Relaxed structures: C2/m Ca3V2O8(11-2) on Fd-3m C(100)

1 cell of Ca3V2O8(11-2) on 9 of C(100), with [1-10] along [01-3]; the film is strained by +4.1% and −1.6% in the plane and −1.0% along its normal. The learned potential PET-MAD placed the film on the substrate, for up to three pairs of terminations. DFT then relaxed up to 6 Å on each side of the interface, with the rest of the substrate held and the rest of the film rigid, and the same atoms of each slab alone.

The strained slab of C2/m Ca3V2O8(11-2) alone (21 Ca, 56 O and 14 V atoms), relaxed in r2SCAN+rVV10:
91
Lattice="2.5165 5.0329 0 -10.0658 2.5165 0 0 0 33.6" pbc="T T F"
O 0.698 2.272 6.757
O -5.638 6.806 7.28
O -6.199 3.859 7.368
O -1.687 3.319 7.639
V -0.441 2.14 7.939
Ca -7.566 5.805 7.932
O -2.981 6.216 7.925
V -6.785 2.382 8.001
Ca -3.948 4.087 8.023
O -1.098 0.522 8.187
Ca -0.895 5.447 8.305
O 0.513 2.633 9.326
O -7.141 2.7 9.654
O -3.358 2.284 9.758
O -4.919 4.671 9.925
O -1.848 4.673 10.271
O -7.24 6.195 10.389
V -2.457 3.192 10.929
Ca -8.871 3.443 10.962
Ca -5.408 1.889 11.077
Ca 0.548 4.192 11.115
V -5.962 5.238 11.091
O -1.079 2.389 11.533
O -6.503 3.903 12.067
O -5.066 6.287 12.091
O -3.501 3.446 12.233
O -0.532 5.434 12.655
O 0.06 0.237 12.933
O 1.232 2.804 12.914
O -5.4 1.507 13.457
Ca -7.43 2.692 13.916
V -7.927 6.401 13.88
Ca -0.909 2.337 13.951
Ca -4.457 4.491 13.983
V -1.445 5.821 14.017
O -6.489 5.679 14.437
O -3.05 1.868 14.982
O -1.885 4.438 14.966
O 1.22 4.269 15.237
O -8.618 3.596 15.579
O -4.338 6 15.837
O -5.509 3.432 15.856
O -0.904 2.186 16.381
V -5.947 2.047 16.803
Ca -2.933 3.371 16.84
V 0.535 1.467 16.94
Ca 0.04 5.17 16.906
Ca -6.478 5.532 16.874
O -4.509 1.324 17.361
O -9.971 2.6 17.889
O -8.62 5.063 17.905
O -6.866 2.431 18.161
O -4.121 4.275 18.502
O -2.358 1.645 18.76
O -1.013 4.111 18.779
O -6.473 5.381 19.304
V -1.45 2.726 19.726
Ca -4.498 1.178 19.798
Ca -8.046 3.332 19.829
Ca 1.563 4.05 19.763
V -5.034 4.662 19.863
O -0.012 2.003 20.284
O -5.474 3.279 20.812
O -4.123 5.742 20.828
O -2.369 3.11 21.084
O 0.375 4.954 21.425
O -8.921 2.327 21.638
O -7.829 4.988 21.69
O -2.06 5.844 22.347
Ca -3.629 4.042 22.641
V -6.91 6.067 22.646
Ca 0.133 1.794 22.769
Ca -6.544 2.319 22.761
V -0.462 5.41 22.811
O -5.455 5.428 23.365
O -2.178 1.748 23.456
O -7.859 6.838 23.781
O -0.547 4.095 23.944
O -7.912 3.63 24.122
O -4.731 2.779 24.369
Ca -2.099 3.043 25.321
O -3.256 5.229 25.383
O -0.248 1.691 25.495
V -4.83 1.644 25.727
V -8.663 3.677 25.67
Ca 1.271 4.582 25.75
Ca -5.624 4.876 25.733
O -3.22 1.184 26.172
O -6.241 7.152 26.306
O -7.871 4.917 26.522
O -5.473 2.668 26.852
